Relaxed structures from a DFT study of an adlayer of chd on Ru(10-11)

They can include metastable forms and reference structures, such as a clean host or a free molecule. Learned potentials proposed many of the starting structures, and made any amorphous part.

A slab (C30H40Ru96), relaxed in rev-vdW-DF2 with the first 48 atoms held:
166
Lattice="12.7002 0 0 -2.2867 12.4927 0 0 0 25" pbc="T T F"
Ru -0.196 1.928 6
Ru 6.154 1.928 6
Ru 1.54 4.01 6
Ru 7.89 4.01 6
Ru 3.275 6.092 6
Ru 9.625 6.092 6
Ru -1.339 8.174 6
Ru 5.011 8.174 6
Ru 0.396 10.256 6
Ru 6.746 10.256 6
Ru 2.132 12.338 6
Ru 8.482 12.338 6
Ru 2.401 1.528 6.343
Ru 8.751 1.528 6.343
Ru 4.136 3.61 6.343
Ru 10.486 3.61 6.343
Ru -0.478 5.692 6.343
Ru 5.872 5.692 6.343
Ru 1.257 7.774 6.343
Ru 7.607 7.774 6.343
Ru 2.993 9.856 6.343
Ru 9.343 9.856 6.343
Ru -1.622 11.938 6.343
Ru 4.728 11.938 6.343
Ru 4.419 1.61 8.058
Ru 10.769 1.61 8.058
Ru -0.196 3.692 8.058
Ru 6.154 3.692 8.058
Ru 1.54 5.774 8.058
Ru 7.89 5.774 8.058
Ru 3.275 7.856 8.058
Ru 9.625 7.856 8.058
Ru -1.339 9.939 8.058
Ru 5.011 9.939 8.058
Ru 0.396 12.021 8.058
Ru 6.746 12.021 8.058
Ru 0.665 1.21 8.401
Ru 7.015 1.21 8.401
Ru 2.401 3.292 8.401
Ru 8.751 3.292 8.401
Ru 4.136 5.374 8.401
Ru 10.486 5.374 8.401
Ru -0.478 7.456 8.401
Ru 5.872 7.456 8.401
Ru 1.257 9.539 8.401
Ru 7.607 9.539 8.401
Ru 2.993 11.621 8.401
Ru 9.343 11.621 8.401
Ru 9.005 1.303 10.143
Ru 10.74 3.415 10.08
Ru -0.211 5.465 10.148
Ru 6.131 5.469 10.148
Ru 1.537 7.546 10.148
Ru 7.878 7.538 10.118
Ru 3.258 9.637 10.136
Ru 9.629 9.617 10.13
Ru -1.355 11.709 10.142
Ru 4.993 11.709 10.127
Ru 2.678 1.313 10.155
Ru 4.385 3.391 10.169
Ru 5.276 0.902 10.466
Ru 11.633 0.872 10.513
Ru 0.634 2.974 10.511
Ru 6.967 2.954 10.503
Ru 2.369 5.059 10.527
Ru 8.731 5.067 10.484
Ru 10.479 7.131 10.457
Ru 4.126 7.155 10.471
Ru -0.459 9.233 10.48
Ru 5.887 9.24 10.502
Ru 1.247 11.315 10.482
Ru 7.617 11.297 10.487
Ru 9.062 3.014 12.09
Ru 4.438 5.137 12.142
Ru -0.157 7.2 12.115
Ru 6.166 7.21 12.113
Ru 7.936 9.231 12.117
Ru 1.583 9.282 12.148
Ru 3.362 11.339 12.122
Ru 7.334 0.928 12.237
Ru 0.937 0.983 12.172
Ru 2.662 3.034 12.214
Ru 10.78 5.107 12.156
Ru 9.68 11.371 12.226
Ru 3.534 0.517 12.414
Ru 9.912 0.573 12.393
Ru 7.026 4.727 12.421
Ru 10.567 8.833 12.414
Ru -0.415 10.989 12.405
Ru 11.595 2.611 12.454
Ru 5.306 2.69 12.522
Ru 4.194 8.908 12.547
Ru 6.027 10.916 12.546
Ru 0.642 4.737 12.556
Ru 8.747 6.737 12.559
Ru 2.43 6.812 12.567
C 6.041 0.334 13.993
H 10.114 4.752 13.993
C 9.403 9.688 14.04
C 4.915 1.257 14.094
H 7.851 4.47 14.144
H 1.689 9.848 14.105
H 3.498 11.741 14.128
H -0.272 5.026 14.167
C 7.991 9.42 14.248
C 0.768 1.48 14.273
C 1.89 2.406 14.279
C 8.161 5.567 14.318
C 9.613 5.754 14.253
H 10.087 8.771 14.26
H 3.93 0.732 14.351
C 7.361 0.707 14.408
C 12.13 2.085 14.439
C 1.659 3.837 14.352
C 9.948 10.99 14.384
H 9.925 0.188 14.506
C 3.624 6.835 14.471
C 4.436 8.045 14.526
C 7.068 10.534 14.51
H 8.264 2.65 14.639
H 4.141 5.874 14.625
H 7.711 8.435 14.632
C 3.78 9.321 14.632
H -1.664 10.951 14.593
H 11.372 1.354 14.717
C 5.165 2.573 14.671
H 2.537 4.394 14.69
C 2.221 6.947 14.727
H 5.662 12.343 14.711
H 0.974 0.53 14.784
H 2.777 2.05 14.797
H 5.484 7.954 14.83
C 0.35 4.35 14.914
H 4.291 3.133 15.02
C 2.309 9.452 14.976
H 4.394 10.137 15.018
H 1.75 6.039 15.066
H 11.2 6.961 15.113
H 6.205 10.176 15.09
C 7.612 1.967 15.216
C 7.703 11.774 15.168
C -0.584 3.257 15.393
C 7.423 6.138 15.449
H 0.589 8.203 15.378
H 11.092 3.635 15.53
H 6.35 5.933 15.493
C 10.326 6.379 15.452
C 1.689 8.155 15.46
C 9.163 11.593 15.539
C 6.325 2.682 15.641
H 0.53 5.093 15.708
H 2.166 10.261 15.718
H 11.881 0.039 15.91
H 6.537 3.736 15.874
H 8.196 1.702 16.117
H 10.729 5.544 16.053
H 9.536 8.305 16.14
H 7.122 12.063 16.062
H -0.231 2.925 16.396
C 8.009 6.863 16.422
C 9.458 7.233 16.402
H 9.228 10.874 16.383
H 1.928 8.021 16.535
H 5.977 2.23 16.594
H 7.398 7.256 17.241
H 9.875 7.167 17.421

A slab (C30H40Ru96), relaxed in rev-vdW-DF2 with the first 48 atoms held:
166
Lattice="12.7002 0 0 -2.2867 12.4927 0 0 0 25" pbc="T T F"
Ru -0.196 1.928 6
Ru 6.154 1.928 6
Ru 1.54 4.01 6
Ru 7.89 4.01 6
Ru 3.275 6.092 6
Ru 9.625 6.092 6
Ru -1.339 8.174 6
Ru 5.011 8.174 6
Ru 0.396 10.256 6
Ru 6.746 10.256 6
Ru 2.132 12.338 6
Ru 8.482 12.338 6
Ru 2.401 1.528 6.343
Ru 8.751 1.528 6.343
Ru 4.136 3.61 6.343
Ru 10.486 3.61 6.343
Ru -0.478 5.692 6.343
Ru 5.872 5.692 6.343
Ru 1.257 7.774 6.343
Ru 7.607 7.774 6.343
Ru 2.993 9.856 6.343
Ru 9.343 9.856 6.343
Ru -1.622 11.938 6.343
Ru 4.728 11.938 6.343
Ru 4.419 1.61 8.058
Ru 10.769 1.61 8.058
Ru -0.196 3.692 8.058
Ru 6.154 3.692 8.058
Ru 1.54 5.774 8.058
Ru 7.89 5.774 8.058
Ru 3.275 7.856 8.058
Ru 9.625 7.856 8.058
Ru -1.339 9.939 8.058
Ru 5.011 9.939 8.058
Ru 0.396 12.021 8.058
Ru 6.746 12.021 8.058
Ru 0.665 1.21 8.401
Ru 7.015 1.21 8.401
Ru 2.401 3.292 8.401
Ru 8.751 3.292 8.401
Ru 4.136 5.374 8.401
Ru 10.486 5.374 8.401
Ru -0.478 7.456 8.401
Ru 5.872 7.456 8.401
Ru 1.257 9.539 8.401
Ru 7.607 9.539 8.401
Ru 2.993 11.621 8.401
Ru 9.343 11.621 8.401
Ru 9.015 1.304 10.149
Ru 4.389 3.388 10.145
Ru 10.759 3.39 10.14
Ru -0.218 5.459 10.138
Ru 6.133 5.463 10.128
Ru 7.879 7.542 10.111
Ru 9.615 9.618 10.126
Ru -1.359 11.716 10.141
Ru 4.991 11.714 10.141
Ru 2.668 1.324 10.15
Ru 1.531 7.547 10.156
Ru 3.27 9.64 10.165
Ru 5.274 0.899 10.468
Ru 11.61 0.875 10.493
Ru 6.974 2.947 10.501
Ru 0.639 2.992 10.503
Ru 2.374 5.063 10.506
Ru 8.736 5.068 10.489
Ru 10.479 7.131 10.45
Ru 4.125 7.16 10.461
Ru -0.457 9.24 10.476
Ru 5.877 9.235 10.506
Ru 1.261 11.287 10.506
Ru 7.604 11.294 10.492
Ru 0.977 0.952 12.136
Ru 9.056 3.022 12.115
Ru 4.45 5.138 12.117
Ru -0.196 7.211 12.095
Ru 6.164 7.189 12.102
Ru 7.916 9.232 12.141
Ru 7.324 0.946 12.246
Ru 2.636 3.046 12.204
Ru 10.771 5.122 12.163
Ru 1.562 9.315 12.206
Ru 3.366 11.341 12.157
Ru 9.665 11.388 12.198
Ru 3.515 0.536 12.405
Ru 9.909 0.579 12.405
Ru 7.018 4.724 12.413
Ru 10.538 8.844 12.397
Ru -0.446 10.991 12.396
Ru 11.63 2.636 12.525
Ru 5.282 2.697 12.508
Ru 2.426 6.835 12.477
Ru 4.204 8.847 12.524
Ru 6.009 10.922 12.55
Ru 0.646 4.802 12.562
Ru 8.741 6.738 12.56
C 6.01 0.381 13.979
C 9.387 9.771 14.047
C 4.859 1.277 14.084
C 0.402 1.88 14.137
H -0.225 5.299 14.14
H 3.506 11.771 14.101
C 1.698 2.588 14.203
H 7.703 4.534 14.155
H 9.997 4.792 14.175
H 0.469 0.786 14.289
H 3.867 0.757 14.337
C 8.012 5.651 14.284
H 10.075 8.876 14.276
C 7.975 9.522 14.283
C 9.956 11.075 14.348
H 9.936 0.333 14.432
C 7.314 0.774 14.423
C 1.647 4.034 14.369
C 9.473 5.772 14.352
C 1.936 7.659 14.44
C 1.372 9.025 14.36
C 3.369 7.543 14.48
H 0.279 9.006 14.503
C 7.07 10.661 14.508
C 11.889 2.516 14.638
H 8.178 2.736 14.642
H -1.659 11.019 14.572
C 5.075 2.596 14.657
H 2.582 4.511 14.678
H 3.829 6.58 14.742
H 7.691 8.552 14.704
C 4.154 8.76 14.66
H 5.625 12.424 14.744
H 2.463 2.043 14.77
C 0.407 4.668 14.936
H 1.337 6.882 14.912
H 5.202 8.563 14.927
H 11.107 1.846 15.004
H 4.18 3.129 14.992
H 1.83 11.053 14.962
H 6.184 10.35 15.082
C 7.722 11.919 15.107
C 7.533 2.047 15.221
H 6.148 6.421 15.196
C 2.011 10.03 15.326
C 7.215 6.248 15.376
H 9.934 7.626 15.399
C -0.583 3.692 15.545
C 10.025 6.541 15.546
C 9.185 11.75 15.469
C 6.229 2.748 15.628
H 0.678 5.466 15.644
C 3.507 9.771 15.598
H 4.081 10.712 15.614
H 11.1 6.347 15.676
H 11.91 0.216 15.775
H 6.415 3.812 15.838
H 11.17 4.191 15.791
H 7.155 12.244 15.999
H 8.111 1.801 16.131
H 1.465 9.96 16.288
H 9.255 11.084 16.355
H -0.16 3.333 16.508
H 5.887 2.308 16.589
C 7.764 6.479 16.583
H 3.611 9.355 16.619
C 9.227 6.216 16.821
H 9.376 5.157 17.114
H 7.149 6.858 17.403
H 9.6 6.823 17.662

A slab (C36H48Ru96), relaxed in rev-vdW-DF2 with the first 48 atoms held:
180
Lattice="12.7002 0 0 -2.2867 12.4927 0 0 0 25" pbc="T T F"
Ru -0.196 1.928 6
Ru 6.154 1.928 6
Ru 1.54 4.01 6
Ru 7.89 4.01 6
Ru 3.275 6.092 6
Ru 9.625 6.092 6
Ru -1.339 8.174 6
Ru 5.011 8.174 6
Ru 0.396 10.256 6
Ru 6.746 10.256 6
Ru 2.132 12.338 6
Ru 8.482 12.338 6
Ru 2.401 1.528 6.343
Ru 8.751 1.528 6.343
Ru 4.136 3.61 6.343
Ru 10.486 3.61 6.343
Ru -0.478 5.692 6.343
Ru 5.872 5.692 6.343
Ru 1.257 7.774 6.343
Ru 7.607 7.774 6.343
Ru 2.993 9.856 6.343
Ru 9.343 9.856 6.343
Ru -1.622 11.938 6.343
Ru 4.728 11.938 6.343
Ru 4.419 1.61 8.058
Ru 10.769 1.61 8.058
Ru -0.196 3.692 8.058
Ru 6.154 3.692 8.058
Ru 1.54 5.774 8.058
Ru 7.89 5.774 8.058
Ru 3.275 7.856 8.058
Ru 9.625 7.856 8.058
Ru -1.339 9.939 8.058
Ru 5.011 9.939 8.058
Ru 0.396 12.021 8.058
Ru 6.746 12.021 8.058
Ru 0.665 1.21 8.401
Ru 7.015 1.21 8.401
Ru 2.401 3.292 8.401
Ru 8.751 3.292 8.401
Ru 4.136 5.374 8.401
Ru 10.486 5.374 8.401
Ru -0.478 7.456 8.401
Ru 5.872 7.456 8.401
Ru 1.257 9.539 8.401
Ru 7.607 9.539 8.401
Ru 2.993 11.621 8.401
Ru 9.343 11.621 8.401
Ru 9.041 1.292 10.142
Ru 4.41 3.373 10.138
Ru 10.756 3.383 10.129
Ru 6.153 5.472 10.143
Ru 1.526 7.537 10.145
Ru 3.278 9.638 10.145
Ru 9.607 9.623 10.133
Ru -1.331 11.702 10.146
Ru 4.994 11.7 10.146
Ru 2.683 1.288 10.152
Ru -0.21 5.457 10.162
Ru 7.875 7.565 10.161
Ru 5.281 0.888 10.479
Ru 11.654 0.894 10.464
Ru 0.654 2.977 10.488
Ru 7.004 2.981 10.465
Ru 2.402 5.062 10.48
Ru 8.739 5.078 10.487
Ru 10.453 7.14 10.487
Ru 4.119 7.153 10.458
Ru -0.492 9.212 10.472
Ru 5.872 9.235 10.51
Ru 1.242 11.309 10.5
Ru 7.583 11.305 10.492
Ru 7.333 0.945 12.143
Ru 2.78 3.026 12.111
Ru 9.111 2.992 12.101
Ru 4.456 5.114 12.129
Ru -0.187 7.157 12.128
Ru 6.174 7.226 12.126
Ru 1.584 9.237 12.138
Ru 3.339 11.336 12.138
Ru 9.713 11.349 12.1
Ru 0.977 0.945 12.179
Ru 10.772 5.114 12.158
Ru 7.925 9.267 12.189
Ru 9.952 0.559 12.422
Ru 0.693 4.688 12.428
Ru 7.064 4.715 12.403
Ru 3.595 0.562 12.549
Ru 5.405 2.692 12.525
Ru 2.391 6.71 12.53
Ru 4.145 8.877 12.519
Ru 10.497 8.877 12.478
Ru 11.654 2.632 12.575
Ru 8.745 6.773 12.641
Ru -0.382 10.957 12.552
Ru 5.94 10.985 12.626
H 1.177 1.453 13.981
H 8.037 4.279 13.987
H 1.299 8.97 13.969
C 0.235 9.428 13.975
H 8.299 12.242 13.969
H 7.015 0.908 14.145
C 5.981 1.375 14.131
H 1.228 3.77 14.093
H 10.159 4.954 14.1
H 4.399 5.302 14.092
C 3.862 6.312 14.072
C 4.721 7.509 14.12
C -0.848 8.445 14.104
H 8.084 9.973 14.073
C 0.136 1.919 14.22
H 5.826 7.352 14.238
C 4.868 0.438 14.325
C 0.162 3.386 14.253
C 8.075 5.406 14.297
H -0.566 7.373 14.271
C 7.194 11.934 14.266
H 3.081 3.089 14.372
C 9.473 5.792 14.439
C 7.116 10.481 14.394
C 10.581 8.928 14.597
H 2.849 11.895 14.603
C 3.581 0.981 14.684
C 5.876 2.706 14.674
C 2.547 6.335 14.67
C 4.146 8.715 14.654
C 0.146 10.678 14.667
H 9.979 10.987 14.691
H 4.845 9.524 14.827
H 6.828 3.175 14.926
H 2.129 5.351 14.902
H 9.861 8.175 14.884
H 1.116 11.107 14.906
H 2.872 0.313 15.16
C 3.445 2.407 15.185
H 12.017 0.196 15.334
H 9.18 1.365 15.267
H 11.11 3.922 15.35
H 6.122 5.35 15.284
C 10.472 10.24 15.346
C 8.99 0.292 15.363
C 12.297 1.244 15.415
C 7.138 5.73 15.382
C -0.503 4.027 15.457
H -0.27 5.103 15.49
H 2.385 9.547 15.578
C 4.772 2.969 15.669
C 2.213 7.362 15.733
H 1.133 7.586 15.72
C 3.039 8.666 15.682
H 6.471 8.915 15.791
C 6.784 9.97 15.797
C -0.875 10.793 15.768
H 4.672 4.044 15.892
C 9.883 6.19 15.864
H 10.858 6.695 15.897
H 2.681 2.445 15.979
H -0.979 11.834 16.116
H 9.822 10.115 16.231
H 4.752 10.658 16.28
H 10.02 5.234 16.405
H 8.846 8.052 16.407
H 7.742 9.995 16.354
C 7.468 6.435 16.479
C 6.082 12.298 16.452
C 12.229 1.857 16.613
H 5.047 2.48 16.627
H -0.5 10.212 16.639
C 5.796 10.838 16.596
H 2.388 6.873 16.711
C 8.843 6.98 16.672
H 3.527 8.799 16.667
C -0.129 3.312 16.76
H 0.946 3.448 16.992
H 8.02 0.489 17.232
H 6.707 6.643 17.238
H 11.886 1.298 17.487
H -0.681 3.758 17.604
H 9.125 6.948 17.738
H 5.832 10.538 17.657

A slab (C36H48Ru96), relaxed in rev-vdW-DF2 with the first 48 atoms held:
180
Lattice="12.7002 0 0 -2.2867 12.4927 0 0 0 25" pbc="T T F"
Ru -0.196 1.928 6
Ru 6.154 1.928 6
Ru 1.54 4.01 6
Ru 7.89 4.01 6
Ru 3.275 6.092 6
Ru 9.625 6.092 6
Ru -1.339 8.174 6
Ru 5.011 8.174 6
Ru 0.396 10.256 6
Ru 6.746 10.256 6
Ru 2.132 12.338 6
Ru 8.482 12.338 6
Ru 2.401 1.528 6.343
Ru 8.751 1.528 6.343
Ru 4.136 3.61 6.343
Ru 10.486 3.61 6.343
Ru -0.478 5.692 6.343
Ru 5.872 5.692 6.343
Ru 1.257 7.774 6.343
Ru 7.607 7.774 6.343
Ru 2.993 9.856 6.343
Ru 9.343 9.856 6.343
Ru -1.622 11.938 6.343
Ru 4.728 11.938 6.343
Ru 4.419 1.61 8.058
Ru 10.769 1.61 8.058
Ru -0.196 3.692 8.058
Ru 6.154 3.692 8.058
Ru 1.54 5.774 8.058
Ru 7.89 5.774 8.058
Ru 3.275 7.856 8.058
Ru 9.625 7.856 8.058
Ru -1.339 9.939 8.058
Ru 5.011 9.939 8.058
Ru 0.396 12.021 8.058
Ru 6.746 12.021 8.058
Ru 0.665 1.21 8.401
Ru 7.015 1.21 8.401
Ru 2.401 3.292 8.401
Ru 8.751 3.292 8.401
Ru 4.136 5.374 8.401
Ru 10.486 5.374 8.401
Ru -0.478 7.456 8.401
Ru 5.872 7.456 8.401
Ru 1.257 9.539 8.401
Ru 7.607 9.539 8.401
Ru 2.993 11.621 8.401
Ru 9.343 11.621 8.401
Ru 2.686 1.29 10.147
Ru 9.023 1.301 10.106
Ru 4.414 3.364 10.13
Ru 10.763 3.382 10.137
Ru 6.159 5.47 10.138
Ru 3.259 9.634 10.146
Ru 9.609 9.627 10.145
Ru 4.986 11.707 10.115
Ru -0.212 5.46 10.157
Ru 1.537 7.552 10.173
Ru 7.878 7.557 10.155
Ru -1.35 11.715 10.15
Ru 5.274 0.89 10.47
Ru 11.627 0.896 10.483
Ru 0.655 2.979 10.485
Ru 7.001 2.982 10.462
Ru 2.408 5.07 10.48
Ru 8.744 5.081 10.485
Ru 10.46 7.146 10.481
Ru 4.119 7.155 10.458
Ru -0.495 9.231 10.507
Ru 5.869 9.231 10.502
Ru 1.232 11.305 10.517
Ru 7.577 11.31 10.494
Ru 7.368 0.911 12.123
Ru 2.789 3.026 12.102
Ru 9.122 2.985 12.094
Ru 4.472 5.097 12.121
Ru -0.156 7.177 12.139
Ru 6.184 7.217 12.12
Ru 3.35 11.327 12.149
Ru 9.652 11.375 12.138
Ru 0.988 0.979 12.166
Ru 10.774 5.109 12.152
Ru 1.539 9.238 12.21
Ru 7.934 9.239 12.171
Ru 0.704 4.701 12.422
Ru 7.067 4.706 12.397
Ru 3.61 0.552 12.525
Ru 9.909 0.564 12.486
Ru 5.409 2.673 12.532
Ru 4.125 8.865 12.528
Ru 10.504 8.878 12.473
Ru 5.933 10.904 12.537
Ru -0.463 11.008 12.535
Ru 11.682 2.646 12.587
Ru 2.428 6.693 12.575
Ru 8.753 6.734 12.649
H 1.376 1.643 13.865
C 6.122 1.314 14.044
H 1.255 3.884 14.049
H 8.015 4.243 13.992
H 4.569 5.262 13.994
C 3.991 6.273 14.008
H 8.079 9.574 13.98
H 7.201 0.918 14.064
C 4.823 7.493 14.065
C -0.872 8.021 14.123
C 7.362 10.495 14.137
H -1.242 11.538 14.135
H 9.31 11.561 14.091
C 8.174 11.745 14.06
C 5.067 0.303 14.165
C 0.304 1.97 14.217
C 0.196 3.435 14.227
H 10.134 4.926 14.166
H 5.944 7.356 14.158
C 0.443 8.655 14.16
C 8.044 5.363 14.317
H -0.886 6.928 14.299
C 0.494 10.096 14.306
H 3.12 11.745 14.346
C 9.437 5.755 14.487
H 3.061 2.755 14.6
H 1.23 8.057 14.599
C 10.661 8.779 14.558
H 1.462 10.499 14.615
C 3.776 0.699 14.673
C 5.935 2.605 14.664
C 2.753 6.214 14.74
C 4.247 8.664 14.682
H 9.799 8.179 14.833
H 10.582 1.282 14.934
H 6.861 3.122 14.916
H 2.376 5.205 14.931
H 4.927 9.49 14.851
C -0.685 10.821 14.9
C 10.037 0.339 14.967
H 0.94 12.401 15.167
C 3.563 2.065 15.314
H 6.083 5.255 15.288
C 7.084 5.676 15.386
H 12.659 0.205 15.512
C 0.077 1.287 15.505
H 11.205 3.801 15.507
C -0.42 4.038 15.478
H -0.321 5.134 15.456
C -1.755 9.923 15.482
H 5.063 11.404 15.478
C 6.908 10.261 15.59
H -0.362 11.57 15.636
C 4.869 2.729 15.727
H 2.426 9.275 15.687
H 6.441 9.277 15.732
H 10.03 10.497 15.704
C 9.004 0.221 15.844
C 3.225 8.528 15.792
C 9.796 6.175 15.92
H 4.688 3.786 15.987
H 10.773 6.67 15.991
C 2.641 7.111 15.962
C 6.014 11.413 16.055
H 2.883 1.96 16.176
H 7.814 10.266 16.231
H 1.602 7.158 16.33
H 8.733 8.056 16.326
H 8.683 1.097 16.416
H 9.898 5.225 16.482
C 7.374 6.421 16.468
H -1.392 9.532 16.459
C 0.108 1.945 16.681
H 5.255 2.247 16.65
C 0.22 3.441 16.738
C 8.734 7.002 16.66
H 3.739 8.804 16.733
H 1.282 3.753 16.817
H 3.208 6.59 16.761
H 5.73 11.293 17.116
H 6.597 6.625 17.211
H 0.017 1.384 17.616
H -0.28 3.834 17.639
H 8.993 7.039 17.731

A slab (C36H48Ru96), relaxed in rev-vdW-DF2 with the first 48 atoms held:
180
Lattice="12.7002 0 0 -2.2867 12.4927 0 0 0 25" pbc="T T F"
Ru -0.196 1.928 6
Ru 6.154 1.928 6
Ru 1.54 4.01 6
Ru 7.89 4.01 6
Ru 3.275 6.092 6
Ru 9.625 6.092 6
Ru -1.339 8.174 6
Ru 5.011 8.174 6
Ru 0.396 10.256 6
Ru 6.746 10.256 6
Ru 2.132 12.338 6
Ru 8.482 12.338 6
Ru 2.401 1.528 6.343
Ru 8.751 1.528 6.343
Ru 4.136 3.61 6.343
Ru 10.486 3.61 6.343
Ru -0.478 5.692 6.343
Ru 5.872 5.692 6.343
Ru 1.257 7.774 6.343
Ru 7.607 7.774 6.343
Ru 2.993 9.856 6.343
Ru 9.343 9.856 6.343
Ru -1.622 11.938 6.343
Ru 4.728 11.938 6.343
Ru 4.419 1.61 8.058
Ru 10.769 1.61 8.058
Ru -0.196 3.692 8.058
Ru 6.154 3.692 8.058
Ru 1.54 5.774 8.058
Ru 7.89 5.774 8.058
Ru 3.275 7.856 8.058
Ru 9.625 7.856 8.058
Ru -1.339 9.939 8.058
Ru 5.011 9.939 8.058
Ru 0.396 12.021 8.058
Ru 6.746 12.021 8.058
Ru 0.665 1.21 8.401
Ru 7.015 1.21 8.401
Ru 2.401 3.292 8.401
Ru 8.751 3.292 8.401
Ru 4.136 5.374 8.401
Ru 10.486 5.374 8.401
Ru -0.478 7.456 8.401
Ru 5.872 7.456 8.401
Ru 1.257 9.539 8.401
Ru 7.607 9.539 8.401
Ru 2.993 11.621 8.401
Ru 9.343 11.621 8.401
Ru 9.02 1.302 10.112
Ru 4.414 3.371 10.142
Ru 10.76 3.377 10.139
Ru 6.157 5.473 10.144
Ru 1.527 7.537 10.144
Ru 3.273 9.64 10.136
Ru 4.99 11.709 10.114
Ru 2.681 1.289 10.151
Ru -0.213 5.462 10.153
Ru 7.878 7.559 10.155
Ru 9.608 9.635 10.151
Ru -1.34 11.699 10.171
Ru 5.273 0.893 10.475
Ru 11.639 0.888 10.49
Ru 0.656 2.981 10.483
Ru 6.998 2.984 10.465
Ru 2.406 5.066 10.479
Ru 8.742 5.082 10.487
Ru 10.453 7.15 10.494
Ru 4.124 7.15 10.456
Ru -0.502 9.222 10.478
Ru 5.875 9.235 10.503
Ru 1.233 11.308 10.504
Ru 7.58 11.315 10.498
Ru 7.351 0.914 12.137
Ru 2.786 3.036 12.107
Ru 9.117 2.985 12.099
Ru 4.46 5.113 12.132
Ru -0.181 7.16 12.133
Ru 6.179 7.221 12.126
Ru 1.591 9.239 12.129
Ru 3.339 11.336 12.128
Ru 0.987 0.95 12.174
Ru 10.774 5.111 12.154
Ru 7.936 9.246 12.182
Ru 9.678 11.382 12.156
Ru 0.696 4.699 12.419
Ru 7.063 4.714 12.4
Ru 3.603 0.567 12.546
Ru 9.9 0.567 12.487
Ru 5.423 2.68 12.532
Ru 2.404 6.716 12.535
Ru 4.146 8.879 12.515
Ru 10.515 8.898 12.511
Ru 5.93 10.916 12.534
Ru 11.678 2.638 12.572
Ru 8.758 6.754 12.642
Ru -0.379 10.956 12.579
H 1.42 1.688 13.825
H 1.378 8.958 13.934
C 0.297 9.402 13.947
H 8.04 4.249 13.976
H 8.105 9.588 13.984
C 8.198 11.759 14.049
H 7.058 0.884 14.133
C 6.019 1.349 14.13
H 1.194 3.929 14.083
H 10.163 4.923 14.127
H 4.408 5.337 14.104
C 3.877 6.348 14.084
C 4.742 7.543 14.128
C -0.767 8.394 14.061
C 7.382 10.511 14.123
H 9.34 11.594 14.073
C 0.338 1.959 14.184
C 0.162 3.415 14.223
H -0.459 7.308 14.18
H 5.846 7.38 14.248
C 4.896 0.418 14.311
C 8.073 5.373 14.294
H 3.105 3.079 14.431
C 9.47 5.758 14.452
C 10.69 8.84 14.649
H 2.867 11.867 14.568
C 3.614 0.964 14.688
C 5.918 2.678 14.677
C 2.565 6.379 14.686
C 4.173 8.756 14.662
C 0.201 10.621 14.692
H 9.95 8.068 14.811
H 10.632 1.284 14.943
H 6.873 3.143 14.923
H 2.144 5.397 14.925
H 4.873 9.555 14.869
H 1.167 11.086 14.868
C 10.067 0.353 14.956
H 2.896 0.29 15.146
C 3.491 2.382 15.218
H 6.112 5.3 15.257
H 0.15 0.144 15.401
C 0.152 1.231 15.449
C 7.12 5.697 15.362
H 5.073 11.455 15.394
H 11.119 3.676 15.456
C -0.514 3.953 15.472
H -0.46 5.052 15.478
H 9.919 10.694 15.474
H 2.407 9.592 15.573
C 6.894 10.282 15.564
C 4.826 2.935 15.686
C 2.239 7.41 15.748
H 1.158 7.631 15.743
C 3.062 8.715 15.688
H 6.41 9.305 15.689
C 10.675 9.93 15.703
C 9.02 0.244 15.818
H 4.731 4.009 15.919
C 9.847 6.174 15.879
H 10.829 6.665 15.932
C -0.662 10.579 15.93
H 2.748 2.396 16.032
C 6.004 11.447 16.005
H 7.783 10.272 16.227
H 8.778 8.053 16.27
H 8.705 1.12 16.393
H 9.95 5.227 16.445
C 7.426 6.433 16.446
H -0.764 11.574 16.389
C 0.118 1.857 16.642
H 5.113 2.439 16.638
C 8.791 7.006 16.622
C 0.101 3.355 16.744
H 2.422 6.922 16.726
H 3.55 8.862 16.672
H 10.337 9.478 16.655
H -0.1 9.971 16.672
H 1.126 3.748 16.902
H 5.682 11.33 17.055
H 6.655 6.652 17.191
H 0.083 1.265 17.562
H -0.48 3.675 17.625
H 9.06 7.059 17.691
